Relaxed structures: I-42m Cu2WS4(001) on P-3m1 SrMg2As2(0001)

3 cells of Cu2WS4(001) on 5 of SrMg2As2(0001), with [1-10] along [1-100]; the film is strained by −0.1% and −3.9% in the plane and +2.9% along its normal. The learned potential PET-MAD placed the film on the substrate, for up to three pairs of terminations. DFT then relaxed up to 6 Å on each side of the interface, with the rest of the substrate held and the rest of the film rigid, and the same atoms of each slab alone.

The interface (30 As, 24 Cu, 30 Mg, 48 S, 15 Sr and 12 W atoms), relaxed in r2SCAN+rVV10:
159
Lattice="0 7.6245 0 -11.0049 -3.8122 0 0 0 56" pbc="T T F"
Mg -8.808 -2.538 7.583
Mg -6.607 1.274 7.583
Mg -2.205 1.274 7.583
Mg -4.406 5.087 7.583
Mg -0.004 5.087 7.583
As -6.606 -1.269 8.169
As -8.807 2.544 8.169
As -4.405 2.544 8.169
As -0.003 2.544 8.169
As -2.204 6.356 8.169
Sr -11.004 -3.808 10.18
Sr -8.803 0.004 10.18
Sr -4.401 0.004 10.18
Sr -6.602 3.816 10.18
Sr -2.2 3.816 10.18
As -8.804 -2.542 12.099
As -6.603 1.271 12.099
As -2.201 1.271 12.099
As -4.402 5.083 12.099
As 0 5.083 12.099
Mg -6.603 -1.271 12.905
Mg -8.804 2.542 12.905
Mg -4.402 2.542 12.905
Mg 0 2.542 12.905
Mg -2.201 6.354 12.905
Mg -8.804 -2.542 14.804
Mg -6.603 1.271 14.804
Mg -2.201 1.271 14.804
Mg -4.402 5.083 14.804
Mg 0 5.083 14.804
As -6.603 -1.271 15.61
As -8.804 2.542 15.61
As -4.402 2.542 15.61
As 0 2.542 15.61
As -2.201 6.354 15.61
Sr -8.804 0 17.549
Sr -4.402 0 17.549
Sr 0 0 17.549
Sr -6.603 3.812 17.549
Sr -2.201 3.812 17.549
As -8.804 -2.542 19.488
As -6.603 1.271 19.488
As -2.201 1.271 19.488
As -4.402 5.083 19.488
As 0 5.083 19.488
Mg -6.603 -1.271 20.294
Mg -8.804 2.542 20.294
Mg -4.402 2.542 20.294
Mg 0 2.542 20.294
Mg -2.201 6.354 20.294
Mg -8.804 -2.542 22.193
Mg -6.603 1.271 22.193
Mg -2.201 1.271 22.193
Mg -4.402 5.083 22.193
Mg 0 5.083 22.193
As -6.603 -1.269 23
As -8.804 2.54 23.001
As -4.402 2.542 22.995
As 0 2.543 23
As -2.201 6.354 22.996
Sr -8.804 0.001 24.934
Sr -4.394 0.006 24.942
Sr -0.008 0.002 24.928
Sr -6.594 3.814 24.929
Sr -2.209 3.818 24.941
As -8.803 -2.553 26.885
As -6.59 1.281 26.93
As -2.189 1.285 26.891
As -4.413 5.097 26.891
As -0.013 5.092 26.927
Mg -10.987 -1.276 27.572
Mg -6.62 -1.275 27.573
Mg -8.805 2.553 27.566
Mg -4.383 2.575 27.625
Mg -2.217 6.386 27.619
S -3.211 -0.929 30.093
S -3.34 2.884 30.09
S -10.575 -0.945 30.183
S -6.974 -0.945 30.186
S -10.651 2.896 30.15
S -6.901 2.898 30.153
Cu -10.604 0.984 31.434
Cu -6.948 0.985 31.434
Cu -3.274 0.986 31.377
Cu -3.273 4.797 31.379
Cu -10.6 -2.844 31.487
W -8.776 -0.934 31.529
W -5.113 2.893 31.499
Cu -6.95 4.783 31.491
W -1.434 6.705 31.497
S -8.776 -2.742 32.839
S -8.776 0.901 32.796
S -1.471 0.899 32.787
S -5.093 1.063 32.77
S -5.075 4.712 32.79
S -1.453 4.875 32.769
S -10.648 -0.922 35.325
S -6.904 -0.92 35.324
S -3.311 -0.922 35.325
S -10.573 2.892 35.324
S -6.979 2.89 35.325
S -3.236 2.892 35.324
Cu -10.609 -2.823 36.609
W -5.11 -0.921 36.645
Cu -10.608 0.98 36.609
Cu -6.941 0.989 36.609
Cu -3.272 0.98 36.609
W -8.778 2.892 36.645
W -1.442 2.892 36.645
Cu -6.94 4.792 36.609
Cu -3.273 4.801 36.609
S -8.779 -2.925 37.955
S -5.111 0.887 37.955
S -8.776 1.085 37.958
S -1.439 1.085 37.958
S -1.442 4.699 37.955
S -5.107 4.897 37.958
S -10.573 -0.92 40.52
S -6.979 -0.922 40.521
S -3.236 -0.92 40.52
S -10.648 2.89 40.521
S -6.904 2.892 40.52
S -3.311 2.89 40.521
Cu -10.608 -2.832 41.806
W -8.778 -0.921 41.841
Cu -10.609 0.989 41.806
Cu -6.94 0.98 41.806
Cu -3.273 0.989 41.806
W -5.11 2.892 41.841
Cu -6.941 4.801 41.806
Cu -3.272 4.792 41.806
W -1.442 6.704 41.841
S -8.776 -2.727 43.154
S -8.779 0.887 43.151
S -1.442 0.887 43.151
S -5.107 1.085 43.154
S -5.111 4.699 43.151
S -1.439 4.897 43.154
S -10.65 -0.923 45.759
S -6.908 -0.922 45.764
S -3.313 -0.923 45.759
S -10.577 2.891 45.764
S -6.982 2.889 45.759
S -3.24 2.891 45.764
Cu -10.607 -2.824 47.04
Cu -10.608 0.979 47.039
Cu -6.939 0.989 47.04
Cu -3.271 0.98 47.039
Cu -6.94 4.792 47.039
Cu -3.271 4.801 47.04
W -5.11 -0.922 47.087
W -8.778 2.89 47.087
W -1.441 2.89 47.087
S -8.777 -2.928 48.398
S -5.109 0.884 48.398
S -8.777 1.082 48.399
S -1.44 1.082 48.399
S -1.441 4.697 48.398
S -5.109 4.894 48.399

The strained slab of I-42m Cu2WS4(001) alone (24 Cu, 48 S and 12 W atoms), relaxed in r2SCAN+rVV10:
84
Lattice="0 7.6245 0 -11.0049 -3.8122 0 0 0 32" pbc="T T F"
S -10.582 -0.917 6.846
S -6.973 -0.917 6.841
S -3.245 -0.917 6.846
S -10.642 2.895 6.84
S -6.915 2.895 6.848
S -3.306 2.895 6.84
Cu -10.61 -2.825 8.136
Cu -10.609 0.991 8.135
Cu -6.941 0.987 8.138
Cu -3.272 0.991 8.135
Cu -6.94 4.804 8.137
Cu -3.273 4.799 8.134
W -8.776 -0.916 8.156
W -5.108 2.896 8.156
W -1.44 6.708 8.155
S -8.776 -2.718 9.479
S -8.777 0.887 9.479
S -1.44 0.887 9.478
S -5.107 1.094 9.48
S -5.107 4.699 9.478
S -1.439 4.906 9.478
S -10.647 -0.912 12.086
S -6.904 -0.91 12.085
S -3.31 -0.912 12.086
S -10.572 2.903 12.085
S -6.979 2.9 12.086
S -3.235 2.903 12.085
Cu -10.608 -2.812 13.371
W -5.109 -0.91 13.406
Cu -10.608 0.991 13.371
Cu -6.94 1 13.371
Cu -3.271 0.991 13.371
W -8.777 2.902 13.406
W -1.441 2.902 13.406
Cu -6.939 4.803 13.371
Cu -3.272 4.812 13.371
S -8.778 -2.915 14.717
S -5.11 0.897 14.717
S -8.775 1.095 14.72
S -1.438 1.095 14.72
S -1.441 4.71 14.717
S -5.107 4.907 14.72
S -10.572 -0.91 17.281
S -6.979 -0.912 17.283
S -3.235 -0.91 17.281
S -10.647 2.9 17.283
S -6.904 2.903 17.281
S -3.31 2.9 17.283
Cu -10.608 -2.822 18.567
W -8.777 -0.91 18.602
Cu -10.608 1 18.567
Cu -6.939 0.991 18.567
Cu -3.272 1 18.567
W -5.109 2.902 18.602
Cu -6.94 4.812 18.567
Cu -3.271 4.803 18.567
W -1.441 6.714 18.602
S -8.775 -2.717 19.916
S -8.778 0.897 19.913
S -1.441 0.897 19.913
S -5.107 1.095 19.916
S -5.11 4.71 19.913
S -1.438 4.908 19.916
S -10.649 -0.913 22.521
S -6.908 -0.911 22.525
S -3.312 -0.913 22.521
S -10.576 2.901 22.525
S -6.981 2.899 22.521
S -3.239 2.901 22.525
Cu -10.607 -2.813 23.801
W -5.109 -0.912 23.848
Cu -10.607 0.99 23.8
Cu -6.938 0.999 23.801
Cu -3.271 0.99 23.8
W -8.777 2.9 23.848
W -1.441 2.9 23.848
Cu -6.939 4.802 23.8
Cu -3.27 4.811 23.801
S -8.777 -2.917 25.159
S -5.108 0.895 25.159
S -8.776 1.092 25.16
S -1.44 1.092 25.16
S -1.44 4.707 25.159
S -5.108 4.904 25.16
